Relaxed structures from a DFT study of these cases:
- MoCl5 adsorbed on a full inhibitor layer of butylphosphonic acid (bound by BuPO3H2 + OH* → PC4H10O3* + H2O; 4.5 per nm²) on hydroxylated monoclinic ZrO2(-111), with 4.5 bridging OH per nm²
- the reaction [C4H10O3P]H* + MoCl5 → [C4H10O3P]MoCl4* + HCl at a full inhibitor layer of butylphosphonic acid (bound by BuPO3H2 + OH* → PC4H10O3* + H2O; 4.5 per nm²) on hydroxylated monoclinic ZrO2(-111), with 4.5 bridging OH per nm²
- the reaction MoCl5 → MoCl4* + Cl* at a full inhibitor layer of butylphosphonic acid (bound by BuPO3H2 + OH* → PC4H10O3* + H2O; 4.5 per nm²) on hydroxylated monoclinic ZrO2(-111), with 4.5 bridging OH per nm²
- the reaction O-H* + MoCl5 → O-MoCl4* + HCl at a full inhibitor layer of butylphosphonic acid (bound by BuPO3H2 + OH* → PC4H10O3* + H2O; 4.5 per nm²) on hydroxylated monoclinic ZrO2(-111), with 4.5 bridging OH per nm²
- MoCl5 adsorbed on a full inhibitor layer of butylphosphonic acid (bound by BuPO3H2 + OH* → PC4H10O3* + H2O; 4.5 per nm²), less one molecule per cell, on hydroxylated monoclinic ZrO2(-111), with 4.5 bridging OH per nm²
- the reaction [C4H10O3P]H* + MoCl5 → [C4H10O3P]MoCl4* + HCl at a full inhibitor layer of butylphosphonic acid (bound by BuPO3H2 + OH* → PC4H10O3* + H2O; 4.5 per nm²), less one molecule per cell, on hydroxylated monoclinic ZrO2(-111), with 4.5 bridging OH per nm²
- the reaction O-H* + MoCl5 → O-MoCl4* + HCl at a full inhibitor layer of butylphosphonic acid (bound by BuPO3H2 + OH* → PC4H10O3* + H2O; 4.5 per nm²), less one molecule per cell, on hydroxylated monoclinic ZrO2(-111), with 4.5 bridging OH per nm²
- the reaction MoCl5 → MoCl4* + Cl* at a full inhibitor layer of butylphosphonic acid (bound by BuPO3H2 + OH* → PC4H10O3* + H2O; 4.5 per nm²), less one molecule per cell, on hydroxylated monoclinic ZrO2(-111), with 4.5 bridging OH per nm²

They can include metastable forms and reference structures, such as a clean host or a free molecule. Learned potentials proposed many of the starting structures, and made any amorphous part.

A slab (C24Cl5H66MoO90P6Zr36, net moment 1 μB), relaxed in r2SCAN+rVV10 with the first 45 atoms held:
228
Lattice="11.9703 0 0 -4.9808 11.1149 0 0 0 32.5" pbc="T T F"
H 0.136 2.003 6.001
H 6.455 5.707 6.001
H 0.808 9.414 6
H 7.439 2.711 6.131
H 1.79 6.416 6.131
H -3.862 10.115 6.135
O -0.314 2.757 6.399
O 6.005 6.461 6.4
O 0.357 10.167 6.4
O 7.946 3.331 6.665
O 2.297 7.037 6.664
O -3.355 10.739 6.665
O 10.665 0.424 7.316
O 5.014 4.129 7.315
O -0.636 7.834 7.316
O 4.149 0.677 7.63
O 8.146 0.699 7.563
Zr 9.684 2.355 7.648
O -1.501 4.382 7.631
O 2.496 4.404 7.561
Zr 4.033 6.059 7.648
O -3.155 8.109 7.562
O 4.819 8.087 7.63
Zr -1.617 9.764 7.648
Zr 3.741 2.632 8.046
Zr -1.91 6.337 8.046
Zr 4.411 10.042 8.046
Zr 6.226 0.108 8.101
Zr 0.575 3.813 8.1
Zr 6.894 7.518 8.101
O 1.751 2.014 8.175
O 8.07 5.719 8.178
O 2.42 9.424 8.178
Zr 0.501 0.4 8.405
Zr 6.821 4.106 8.405
Zr 1.17 7.811 8.405
O 5.89 2.14 8.743
O 0.24 5.845 8.743
O 6.559 9.55 8.743
O -0.659 2.231 9.026
O 5.661 5.936 9.027
O 0.01 9.641 9.027
O 8.57 3.07 9.241
O 2.919 6.775 9.241
O -2.731 10.48 9.241
O 3.805 3.038 9.982
O -1.844 6.715 9.989
O 4.464 10.436 9.977
O 6.671 0.192 10.314
O 1.029 3.912 10.324
O 7.35 7.594 10.315
O 0.239 0.311 10.538
O 6.567 4.021 10.543
O 0.909 7.723 10.537
Zr 5.554 2.048 10.881
Zr -0.109 5.752 10.891
Zr 6.209 9.449 10.86
O 4.914 7.866 11.018
O 4.248 0.471 11.053
O -1.403 4.158 11.066
Zr 6.063 6.04 11.134
Zr 0.389 9.751 11.146
Zr -0.257 2.337 11.151
Zr 2.972 7.26 11.244
Zr -2.682 10.96 11.237
Zr 8.619 3.518 11.265
O 9.767 1.717 11.435
O 4.103 5.466 11.43
O -1.553 9.151 11.416
Zr 8.427 0.162 11.585
Zr 2.802 3.878 11.583
Zr -2.837 7.555 11.591
O 1.824 1.875 11.817
O 8.134 5.561 11.858
O 2.422 9.283 11.855
O 7.306 1.981 12.102
O 1.678 5.715 12.109
O -3.981 9.388 12.063
O 4.538 2.966 12.447
O 5.122 10.228 12.435
O -1.11 6.617 12.482
O -0.133 2.829 13.184
O 6.151 6.497 13.171
O 0.421 10.168 13.226
O 8.918 3.633 13.439
O -2.324 11.094 13.44
O 3.338 7.474 13.484
O 8.102 0.017 13.695
O 2.466 3.75 13.716
O -3.195 7.498 13.693
O 0.165 0.182 13.83
Zr 1.539 1.748 13.944
Zr 7.889 5.434 13.968
Zr 2.127 9.186 13.965
O 0.884 7.586 14.16
Zr -3.653 9.503 14.234
O 6.546 3.893 14.297
Zr 2.026 5.777 14.324
Zr 5.242 10.823 14.397
O 5.675 1.464 14.464
Zr 7.65 2.04 14.473
Zr 4.566 3.345 14.461
Zr -1.114 7.085 14.543
Zr -1.326 3.633 14.643
O 6.407 8.922 14.642
O 0.163 5.086 14.664
Zr 5.054 7.274 14.671
O 9.77 1.666 14.766
O 4.087 5.407 14.844
Zr -0.682 11.006 14.771
O -2.332 5.468 15.003
O -1.626 9.099 14.968
O 3.261 1.755 15.155
O 3.909 9.167 15.303
O 6.983 6.365 15.692
O 1.206 9.816 15.81
O 0.56 1.873 15.857
O -3.552 10.626 16.126
O 7.501 0.783 16.274
O 8.195 3.281 16.346
H 3.938 9.192 16.269
O 1.945 6.329 16.43
H 2.804 2.288 16.461
O 5.96 11.085 16.496
P 0.398 0.541 16.64
O -0.538 6.949 16.628
O 4.975 3.586 16.745
O -1.346 3.546 16.781
P 1.441 10.989 16.81
O 4.979 0.413 16.93
O 5.132 7.31 16.906
P 6.494 6.662 17.114
H 9.888 1.013 17.302
O 2.668 2.802 17.349
P 0.687 6.36 17.306
P 9.282 3.099 17.391
H -0.23 4.349 17.427
H 6.017 4.592 17.393
H 7.866 8.561 17.431
O 9.469 1.643 17.95
P 4.037 3.267 17.903
O 0.427 4.932 17.91
O 6.444 5.335 17.932
C 7.605 7.692 18.042
H 3.169 8.794 18.038
H 4.841 1.369 18.155
H 8.529 7.128 18.205
H 4.086 10.294 18.182
H 2.806 0.466 18.299
C 0.681 0.835 18.4
H 0.703 1.919 18.539
H 3.857 5.543 18.468
H 1.282 8.276 18.515
C 1.965 10.552 18.466
C 3.246 9.731 18.601
H 8.663 5.001 18.664
O 4.68 2.146 18.791
C 0.992 7.275 18.809
C 1.963 0.198 18.935
H 7.091 0.421 18.929
H -0.193 0.455 18.938
C 9.043 4.01 18.912
H -3.097 10.224 18.862
C 3.668 4.614 19.016
H 1.124 10.086 18.989
H 2.584 4.553 19.157
H 6.449 9.078 19.217
H 10.056 4.136 19.313
H 1.857 6.818 19.301
H -0.958 8.015 19.367
C 6.938 8.11 19.367
H 7.158 3.148 19.544
H 6.139 7.406 19.627
H -0.697 6.332 19.775
C -0.212 7.314 19.757
C 8.164 3.312 19.945
H 4.445 8.771 20.089
C 3.548 9.392 20.06
H 8.583 2.324 20.152
H 5.475 4.595 20.196
H -3.223 8.815 20.289
H 4.396 0.311 20.374
C 2.252 0.606 20.373
H 2.342 1.699 20.416
C 4.394 4.582 20.359
H 9.496 0.159 20.5
C 7.895 8.183 20.547
H 2.737 8.779 20.465
H 4.218 6.692 20.712
H 8.305 7.185 20.735
H -1.504 9.997 20.849
H 4.169 3.642 20.874
C 3.76 10.616 20.936
C -1.462 11.085 20.927
H 1.394 0.346 21.006
Cl 0.502 4.101 20.968
H 7.825 0.085 21.053
H 7.55 5.039 21.077
C 8.08 4.095 21.249
C 4 5.758 21.24
C 0.187 7.69 21.184
H 0.534 8.73 21.212
H 2.915 5.746 21.394
H 1.045 7.077 21.481
H 9.095 4.372 21.563
H 6.824 9.729 21.623
C 7.21 8.721 21.795
H 4.095 10.332 21.936
H 3.67 0.219 21.98
H 6.4 2.984 22.049
H -1.775 8.158 21.998
H 6.365 8.09 22.082
H -1.313 6.47 22.16
C -0.932 7.495 22.196
Cl 11.004 1.621 22.365
C 7.402 3.297 22.354
H 5.79 5.796 22.462
H 7.978 2.395 22.579
C 4.706 5.745 22.587
H 7.895 8.768 22.645
Mo 0.252 3.445 23.078
H 4.481 4.827 23.137
H 4.399 6.588 23.209
H -0.586 7.687 23.213
H 7.305 3.875 23.274
Cl 1.868 2.067 23.78
Cl 1.479 5.247 23.836
Cl -1.464 4.076 24.36

A slab (C24Cl5H66MoO90P6Zr36, net moment 1 μB), relaxed in r2SCAN+rVV10 with the first 45 atoms held:
228
Lattice="11.9703 0 0 -4.9808 11.1149 0 0 0 32.5" pbc="T T F"
H 0.136 2.003 6.001
H 6.455 5.707 6.001
H 0.808 9.414 6
H 7.439 2.711 6.131
H 1.79 6.416 6.131
H -3.862 10.115 6.135
O -0.314 2.757 6.399
O 6.005 6.461 6.4
O 0.357 10.167 6.4
O 7.946 3.331 6.665
O 2.297 7.037 6.664
O -3.355 10.739 6.665
O 10.665 0.424 7.316
O 5.014 4.129 7.315
O -0.636 7.834 7.316
O 4.149 0.677 7.63
O 8.146 0.699 7.563
Zr 9.684 2.355 7.648
O -1.501 4.382 7.631
O 2.496 4.404 7.561
Zr 4.033 6.059 7.648
O -3.155 8.109 7.562
O 4.819 8.087 7.63
Zr -1.617 9.764 7.648
Zr 3.741 2.632 8.046
Zr -1.91 6.337 8.046
Zr 4.411 10.042 8.046
Zr 6.226 0.108 8.101
Zr 0.575 3.813 8.1
Zr 6.894 7.518 8.101
O 1.751 2.014 8.175
O 8.07 5.719 8.178
O 2.42 9.424 8.178
Zr 0.501 0.4 8.405
Zr 6.821 4.106 8.405
Zr 1.17 7.811 8.405
O 5.89 2.14 8.743
O 0.24 5.845 8.743
O 6.559 9.55 8.743
O -0.659 2.231 9.026
O 5.661 5.936 9.027
O 0.01 9.641 9.027
O 8.57 3.07 9.241
O 2.919 6.775 9.241
O -2.731 10.48 9.241
O 3.806 3.039 9.981
O -1.845 6.717 9.99
O 4.465 10.437 9.977
O 6.671 0.193 10.314
O 1.028 3.911 10.323
O 7.351 7.594 10.315
O 0.239 0.31 10.539
O 6.567 4.022 10.543
O 0.908 7.724 10.536
Zr 5.554 2.048 10.881
Zr -0.111 5.752 10.891
Zr 6.21 9.448 10.86
O 4.914 7.867 11.014
O 4.247 0.471 11.051
Zr -0.257 2.337 11.149
O -1.403 4.159 11.063
Zr 6.064 6.041 11.134
Zr 0.389 9.751 11.145
Zr 2.973 7.262 11.242
Zr -2.682 10.959 11.238
Zr 8.618 3.52 11.266
O 9.767 1.718 11.436
O 4.104 5.466 11.432
O -1.552 9.15 11.417
Zr 8.427 0.162 11.584
Zr 2.802 3.877 11.581
Zr -2.837 7.555 11.595
O 1.824 1.874 11.816
O 8.133 5.563 11.86
O 2.422 9.284 11.853
O 7.306 1.983 12.102
O 1.679 5.714 12.104
O -3.98 9.387 12.067
O 4.537 2.964 12.448
O 5.121 10.226 12.435
O -1.112 6.614 12.486
O -0.131 2.834 13.181
O 6.155 6.507 13.17
O 0.42 10.171 13.225
O 8.921 3.64 13.438
O -2.323 11.091 13.441
O 3.338 7.472 13.479
O 8.101 0.019 13.693
O 2.468 3.75 13.716
O -3.193 7.501 13.701
O 0.165 0.183 13.827
Zr 1.536 1.747 13.941
Zr 7.888 5.438 13.972
Zr 2.127 9.186 13.963
O 0.881 7.59 14.146
Zr -3.652 9.506 14.239
O 6.543 3.893 14.286
Zr 2.034 5.779 14.308
Zr 5.24 10.826 14.396
O 5.674 1.465 14.467
Zr 7.649 2.043 14.469
Zr 4.566 3.346 14.462
Zr -1.324 3.635 14.641
Zr -1.107 7.084 14.551
O 6.41 8.924 14.646
O 0.168 5.092 14.663
Zr 5.055 7.277 14.671
O 9.768 1.671 14.76
O 4.096 5.406 14.841
Zr -0.679 11.002 14.773
O -2.332 5.472 15.01
O -1.625 9.099 14.979
O 3.26 1.749 15.151
O 3.911 9.169 15.294
O 6.951 6.343 15.691
O 0.545 1.884 15.844
O 1.212 9.822 15.808
O -3.555 10.644 16.135
O 7.497 0.794 16.272
O 8.188 3.295 16.329
H 3.937 9.185 16.261
H 2.835 2.217 16.446
O 1.984 6.37 16.392
O 5.95 11.095 16.488
P 0.385 0.556 16.637
O -0.506 6.939 16.642
O -1.356 3.56 16.78
O 4.949 3.571 16.768
P 1.443 10.994 16.811
O 4.979 0.41 16.94
O 5.14 7.35 16.918
P 6.482 6.662 17.117
H 9.86 1.039 17.307
P 0.737 6.342 17.284
O 2.678 2.691 17.362
P 9.267 3.125 17.384
H -0.197 4.335 17.376
H 5.95 4.601 17.404
H 7.852 8.558 17.416
O 0.514 4.885 17.817
P 4.016 3.219 17.921
O 6.39 5.343 17.942
O 9.448 1.672 17.955
H 8.624 7.081 17.961
C 7.682 7.642 17.99
H 3.136 8.775 18.012
H 4.089 10.261 18.017
H 4.852 1.35 18.213
H 2.742 0.403 18.394
C 0.629 0.873 18.398
H 3.736 5.488 18.43
H 0.667 1.959 18.514
C 3.281 9.73 18.529
C 2.001 10.557 18.458
H 8.616 5.036 18.613
H 0.877 8.267 18.609
O 4.691 2.132 18.834
C 1.058 7.214 18.82
H 7.147 0.424 18.917
H 11.695 0.526 18.907
C 9 4.055 18.888
C 1.866 0.226 19.018
C 3.587 4.569 19.009
H 1.183 10.086 19.009
H -3.247 10.256 19.045
H 2.113 7.103 19.08
H 2.506 4.469 19.158
H 10.001 4.199 19.313
C 7.25 7.955 19.434
H 7.104 3.181 19.463
H 6.778 8.942 19.454
H -0.875 6.717 19.65
H 6.483 7.246 19.773
C 8.092 3.363 19.9
H 4.59 8.78 19.921
C 0.173 6.739 19.972
C 3.72 9.44 19.963
H 8.514 2.384 20.136
H -2.733 8.515 20.051
H 5.396 4.66 20.183
H 0.432 5.704 20.218
H 9.796 0.177 20.276
C 4.317 4.621 20.347
C 2.113 0.76 20.424
H 2.249 1.846 20.363
C 8.403 7.916 20.43
H 4.223 0.293 20.544
H 8.776 6.889 20.498
H 2.929 8.877 20.471
H 4.078 6.737 20.572
C 4.062 10.679 20.778
H 8.167 0.195 20.942
H 4.117 3.702 20.908
H 1.209 0.603 21.026
H 7.397 5.087 20.992
H -0.081 8.612 21.008
C 3.31 0.131 21.121
C 7.942 4.157 21.192
C 3.882 5.834 21.159
C 0.3 7.606 21.218
H -1.808 10.17 21.247
H 2.795 5.799 21.306
Cl -0.756 2.763 21.408
H 8.937 4.458 21.547
H 1.359 7.728 21.471
H 7.61 9.447 21.73
C 7.972 8.418 21.799
H 4.451 10.401 21.76
H 6.258 3.004 21.924
H 3.465 0.561 22.114
H -1.477 6.8 22.168
H 7.156 7.809 22.2
C 7.236 3.348 22.271
H 5.669 5.994 22.372
C -0.43 6.998 22.407
H 7.823 2.462 22.528
C 4.586 5.935 22.504
H -3.181 8.401 22.521
H 0.028 6.043 22.679
Cl 1.886 3.506 22.997
H 4.384 5.06 23.126
H 4.266 6.82 23.058
H 7.083 3.927 23.184
H -0.399 7.646 23.285
Cl 11.64 0.461 23.58
Mo -0.103 2.684 23.619
Cl -1.761 4.029 24.226
Cl 0.677 2.539 25.785

A slab (C24Cl5H66MoO90P6Zr36, net moment 1 μB), relaxed in r2SCAN+rVV10 with the first 45 atoms held:
228
Lattice="11.9703 0 0 -4.9808 11.1149 0 0 0 32.5" pbc="T T F"
H 0.136 2.003 6.001
H 6.455 5.707 6.001
H 0.808 9.414 6
H 7.439 2.711 6.131
H 1.79 6.416 6.131
H -3.862 10.115 6.135
O -0.314 2.757 6.399
O 6.005 6.461 6.4
O 0.357 10.167 6.4
O 7.946 3.331 6.665
O 2.297 7.037 6.664
O -3.355 10.739 6.665
O 10.665 0.424 7.316
O 5.014 4.129 7.315
O -0.636 7.834 7.316
O 4.149 0.677 7.63
O 8.146 0.699 7.563
Zr 9.684 2.355 7.648
O -1.501 4.382 7.631
O 2.496 4.404 7.561
Zr 4.033 6.059 7.648
O -3.155 8.109 7.562
O 4.819 8.087 7.63
Zr -1.617 9.764 7.648
Zr 3.741 2.632 8.046
Zr -1.91 6.337 8.046
Zr 4.411 10.042 8.046
Zr 6.226 0.108 8.101
Zr 0.575 3.813 8.1
Zr 6.894 7.518 8.101
O 1.751 2.014 8.175
O 8.07 5.719 8.178
O 2.42 9.424 8.178
Zr 0.501 0.4 8.405
Zr 6.821 4.106 8.405
Zr 1.17 7.811 8.405
O 5.89 2.14 8.743
O 0.24 5.845 8.743
O 6.559 9.55 8.743
O -0.659 2.231 9.026
O 5.661 5.936 9.027
O 0.01 9.641 9.027
O 8.57 3.07 9.241
O 2.919 6.775 9.241
O -2.731 10.48 9.241
O 3.805 3.038 9.982
O -1.844 6.715 9.989
O 4.464 10.436 9.977
O 6.671 0.192 10.314
O 1.029 3.912 10.324
O 7.35 7.594 10.315
O 0.239 0.311 10.538
O 6.567 4.021 10.543
O 0.909 7.723 10.537
Zr 5.554 2.048 10.881
Zr -0.108 5.752 10.891
Zr 6.209 9.449 10.86
O 4.914 7.867 11.019
O 4.248 0.472 11.053
O -1.403 4.159 11.066
Zr 6.063 6.041 11.134
Zr 0.389 9.751 11.146
Zr -0.257 2.338 11.151
Zr 2.972 7.26 11.244
Zr -2.682 10.961 11.237
Zr 8.619 3.518 11.265
O 9.767 1.717 11.436
O 4.103 5.466 11.431
O -1.552 9.151 11.417
Zr 8.427 0.162 11.585
Zr 2.801 3.878 11.583
Zr -2.837 7.555 11.591
O 1.824 1.875 11.817
O 8.134 5.562 11.859
O 2.422 9.283 11.855
O 7.306 1.982 12.103
O 1.678 5.715 12.11
O -3.98 9.389 12.063
O 4.538 2.967 12.447
O 5.122 10.228 12.435
O -1.11 6.617 12.482
O -0.133 2.83 13.184
O 6.151 6.498 13.171
O 0.421 10.168 13.225
O 8.918 3.634 13.438
O -2.324 11.094 13.44
O 3.338 7.475 13.484
O 8.102 0.017 13.694
O 2.466 3.75 13.717
O -3.195 7.499 13.694
O 0.165 0.183 13.83
Zr 1.539 1.748 13.944
Zr 7.888 5.435 13.969
Zr 2.126 9.187 13.965
O 0.884 7.586 14.162
Zr -3.653 9.503 14.233
O 6.546 3.894 14.295
Zr 2.026 5.778 14.325
Zr 5.242 10.823 14.397
O 5.675 1.464 14.463
Zr 7.65 2.041 14.47
Zr 4.565 3.346 14.461
Zr -1.114 7.086 14.544
Zr -1.326 3.634 14.642
O 6.407 8.923 14.642
O 0.164 5.086 14.668
Zr 5.053 7.275 14.671
O 9.77 1.666 14.767
O 4.086 5.408 14.845
Zr -0.682 11.007 14.771
O -2.331 5.469 15.004
O -1.626 9.099 14.967
O 3.262 1.755 15.156
O 3.909 9.168 15.304
O 6.981 6.365 15.692
O 1.206 9.819 15.809
O 0.562 1.871 15.858
O -3.55 10.625 16.123
O 7.502 0.786 16.272
O 8.195 3.282 16.343
H 3.938 9.191 16.27
O 1.947 6.332 16.433
H 2.801 2.289 16.462
O 5.96 11.085 16.496
P 0.399 0.539 16.638
O -0.538 6.954 16.63
O 4.973 3.588 16.744
O -1.346 3.546 16.78
P 1.443 10.992 16.809
O 4.981 0.417 16.931
O 5.13 7.313 16.906
P 6.492 6.664 17.114
H 9.885 1.016 17.304
O 2.666 2.803 17.349
P 0.687 6.363 17.307
P 9.28 3.102 17.389
H -0.232 4.352 17.421
H 6.016 4.594 17.392
H 7.86 8.565 17.434
P 4.035 3.27 17.901
O 0.425 4.932 17.907
O 6.441 5.337 17.932
O 9.468 1.647 17.951
C 7.603 7.693 18.043
H 3.164 8.792 18.036
H 4.842 1.375 18.161
H 8.53 7.13 18.2
H 4.089 10.287 18.165
H 2.816 0.478 18.295
C 0.688 0.827 18.398
H 0.704 1.911 18.541
H 3.858 5.547 18.466
H 1.291 8.271 18.535
C 1.971 10.555 18.464
C 3.251 9.731 18.594
H 8.651 5.003 18.654
O 4.679 2.152 18.794
C 0.99 7.269 18.817
H -3.075 10.221 18.836
C 1.975 0.194 18.925
H -0.182 0.439 18.938
H 7.1 0.423 18.928
C 9.037 4.016 18.906
C 3.663 4.618 19.012
H 1.131 10.09 18.989
H 2.578 4.561 19.144
H 6.44 9.065 19.224
H 10.048 4.151 19.308
H 1.848 6.802 19.31
H -0.946 8.039 19.382
C 6.942 8.104 19.372
H 7.157 3.141 19.535
H 6.152 7.391 19.639
H -0.731 6.341 19.744
C -0.219 7.31 19.758
C 8.159 3.317 19.941
H 4.434 8.74 20.074
C 3.563 9.397 20.051
H 8.586 2.334 20.157
H 5.462 4.596 20.203
H -3.222 8.833 20.282
H 4.41 0.356 20.406
C 2.256 0.582 20.371
H 2.332 1.675 20.433
C 4.381 4.584 20.36
H 9.61 0.118 20.476
C 7.905 8.19 20.545
H 2.735 8.821 20.476
H 4.186 6.694 20.704
H 8.33 7.197 20.731
H -1.452 9.989 20.776
H 4.152 3.645 20.874
Cl 0.458 4.057 20.92
C 3.836 10.619 20.914
C -1.448 11.071 20.917
H 7.934 0.138 21.021
H 1.402 0.299 20.998
H 7.529 5.048 21.055
C 8.06 4.107 21.24
C 3.983 5.76 21.239
C 0.177 7.637 21.196
H 0.573 8.658 21.251
H 2.898 5.739 21.404
H 1.005 6.98 21.488
H 9.07 4.389 21.564
H 6.821 9.722 21.628
C 7.222 8.719 21.798
H 4.151 10.327 21.918
H 3.651 0.149 21.986
H 6.376 2.996 22.03
H -1.762 8.189 22.006
H -1.397 6.473 22.127
H 6.387 8.077 22.091
C -0.96 7.474 22.193
C 7.374 3.313 22.342
H 5.784 5.815 22.441
Cl 11.017 1.546 22.538
H 7.951 2.416 22.581
C 4.702 5.761 22.579
H 7.912 8.776 22.643
Mo 0.288 3.425 23.023
H 4.486 4.848 23.14
H 4.398 6.609 23.197
H -0.614 7.618 23.218
H 7.268 3.897 23.258
Cl 1.906 2.075 23.801
Cl 1.476 5.214 23.854
Cl -1.441 4.111 24.287

A slab (C24H66O90P6Zr36), relaxed in r2SCAN+rVV10 with the first 45 atoms held:
222
Lattice="11.9703 0 0 -4.9808 11.1149 0 0 0 32.5" pbc="T T F"
H 0.136 2.003 6.001
H 6.455 5.707 6.001
H 0.808 9.414 6
H 7.439 2.711 6.131
H 1.79 6.416 6.131
H -3.862 10.115 6.135
O -0.314 2.757 6.399
O 6.005 6.461 6.4
O 0.357 10.167 6.4
O 7.946 3.331 6.665
O 2.297 7.037 6.664
O -3.355 10.739 6.665
O 10.665 0.424 7.316
O 5.014 4.129 7.315
O -0.636 7.834 7.316
O 4.149 0.677 7.63
O 8.146 0.699 7.563
Zr 9.684 2.355 7.648
O -1.501 4.382 7.631
O 2.496 4.404 7.561
Zr 4.033 6.059 7.648
O -3.155 8.109 7.562
O 4.819 8.087 7.63
Zr -1.617 9.764 7.648
Zr 3.741 2.632 8.046
Zr -1.91 6.337 8.046
Zr 4.411 10.042 8.046
Zr 6.226 0.108 8.101
Zr 0.575 3.813 8.1
Zr 6.894 7.518 8.101
O 1.751 2.014 8.175
O 8.07 5.719 8.178
O 2.42 9.424 8.178
Zr 0.501 0.4 8.405
Zr 6.821 4.106 8.405
Zr 1.17 7.811 8.405
O 5.89 2.14 8.743
O 0.24 5.845 8.743
O 6.559 9.55 8.743
O -0.659 2.231 9.026
O 5.661 5.936 9.027
O 0.01 9.641 9.027
O 8.57 3.07 9.241
O 2.919 6.775 9.241
O -2.731 10.48 9.241
O 3.809 3.042 9.979
O -1.844 6.719 9.99
O 4.464 10.435 9.981
O 6.674 0.191 10.316
O 1.029 3.916 10.32
O 7.352 7.595 10.316
O 0.238 0.309 10.539
O 6.569 4.021 10.544
O 0.909 7.725 10.536
Zr 5.556 2.048 10.879
Zr -0.11 5.754 10.893
Zr 6.209 9.448 10.863
O 4.249 0.472 11.05
O -1.406 4.16 11.05
O 4.913 7.868 11.013
Zr -0.26 2.34 11.144
Zr 6.066 6.042 11.134
Zr 0.391 9.751 11.147
Zr 2.971 7.263 11.246
Zr -2.681 10.957 11.233
Zr 8.621 3.519 11.268
O 9.768 1.714 11.434
O 4.105 5.47 11.432
O -1.552 9.15 11.411
Zr 8.429 0.158 11.591
Zr 2.801 3.888 11.575
Zr -2.835 7.554 11.597
O 1.825 1.879 11.799
O 8.136 5.561 11.86
O 2.423 9.282 11.859
O 7.308 1.978 12.104
O 1.677 5.719 12.108
O -3.981 9.385 12.069
O 4.537 2.97 12.44
O 5.121 10.222 12.448
O -1.112 6.613 12.49
O -0.135 2.845 13.168
O 6.157 6.517 13.164
O 0.42 10.162 13.227
O 8.939 3.635 13.437
O -2.325 11.089 13.423
O 3.338 7.468 13.487
O 8.103 0.013 13.703
O 2.472 3.762 13.704
O -3.192 7.499 13.703
O 0.161 0.188 13.817
Zr 1.544 1.752 13.91
Zr 7.902 5.432 13.969
Zr 2.126 9.184 13.971
O 0.882 7.583 14.161
Zr -3.651 9.512 14.237
O 6.546 3.893 14.255
Zr 2.03 5.776 14.333
O 5.666 1.465 14.445
Zr 4.573 3.348 14.448
Zr 5.252 10.822 14.41
Zr 7.644 2.039 14.46
Zr -1.108 7.084 14.557
Zr -1.31 3.619 14.662
O 0.17 5.087 14.685
Zr 5.058 7.275 14.669
O 6.418 8.939 14.675
O 9.766 1.658 14.774
Zr -0.693 11.011 14.762
O 4.098 5.407 14.873
O -2.322 5.467 15.017
O -1.634 9.101 14.977
O 3.261 1.762 15.122
O 3.913 9.166 15.308
O 6.941 6.349 15.659
O 0.528 1.96 15.777
O 1.217 9.817 15.815
O -3.521 10.729 16.096
O 7.436 0.825 16.278
H 2.743 2.472 16.329
O 8.197 3.318 16.275
H 3.927 9.137 16.274
O 1.963 6.37 16.426
O 10.985 0.049 16.546
P 0.433 0.648 16.616
O -0.517 6.965 16.659
O -1.368 3.545 16.822
O 5.062 3.528 16.791
P 1.406 10.997 16.814
O 4.923 0.375 16.915
O 5.169 7.375 16.924
O 2.616 3.117 17.119
P 6.513 6.683 17.096
H 9.885 1.045 17.311
P 0.715 6.36 17.317
P 9.231 3.115 17.368
H -0.236 4.359 17.408
H 6.001 4.605 17.384
H 7.727 8.664 17.454
H -3.239 7.226 17.604
P 3.975 3.306 17.84
H 3.981 10.317 17.818
O 9.378 1.656 17.918
O 0.457 4.917 17.868
O 6.435 5.365 17.911
C 7.766 7.663 17.897
H 4.566 1.301 18.084
C 0.855 1.102 18.309
H 1.924 0.896 18.419
H 0.751 2.189 18.36
H 3.812 5.565 18.36
H 3.223 8.842 18.4
C 1.952 10.598 18.475
H 8.966 5.075 18.641
C 3.316 9.916 18.586
O 4.316 2.058 18.722
H 0.725 8.257 18.701
H 6.997 0.483 18.927
C 8.846 4.011 18.864
C 1.039 7.226 18.864
C 3.693 4.658 18.964
H 2.115 7.233 19.05
H 1.165 10.068 19.012
H 7.784 3.858 19.065
H 2.629 4.593 19.214
H 10.985 0.76 19.333
H 7.058 10.482 19.347
C 0.055 0.458 19.43
C 7.646 7.725 19.419
H -3.016 9.426 19.623
H 6.719 8.24 19.699
H -0.74 6.429 19.813
H 7.565 6.711 19.825
H -2.22 7.881 19.788
H -1.231 3.761 19.895
H 4.996 9.74 19.898
C 3.993 10.174 19.93
H 9.112 0.139 20.025
H 5.604 4.542 19.985
C 9.671 3.605 20.082
C 0.305 6.633 20.072
C -3.131 8.427 20.057
C 4.552 4.709 20.228
H 4.662 6.846 20.185
H 9.537 2.535 20.265
H 0.739 5.656 20.311
C 0.571 0.881 20.803
H 0.724 1.967 20.801
H 4.253 3.906 20.908
C 4.411 6.063 20.912
H 1.559 0.439 20.979
H -0.128 8.486 21.075
H 3.212 8.56 21.133
H 9.461 5.45 21.156
H 3.359 6.221 21.18
C 3.262 9.649 21.151
H 2.242 10.033 21.217
C 9.238 4.389 21.316
C 0.377 7.538 21.295
H 8.149 4.32 21.418
H 1.421 7.792 21.481
C -3.267 8.518 21.568
H 10.633 1.034 21.81
H 7.812 9.084 21.844
C 11.584 0.512 21.928
H 6.345 6.095 21.884
H 6.381 10.557 21.931
H -3.364 7.525 22.015
H -2.406 9.008 22.027
C 5.29 6.207 22.145
H 3.782 9.939 22.066
H -1.261 6.671 22.428
H -0.981 3.865 22.484
C 9.902 3.896 22.593
C -0.205 6.91 22.551
H 5.167 7.186 22.614
H 9.567 2.886 22.837
H 0.315 5.981 22.796
H 0.019 0.773 22.908
H 5.053 5.445 22.892
H 9.671 4.539 23.444
H -0.114 7.579 23.409
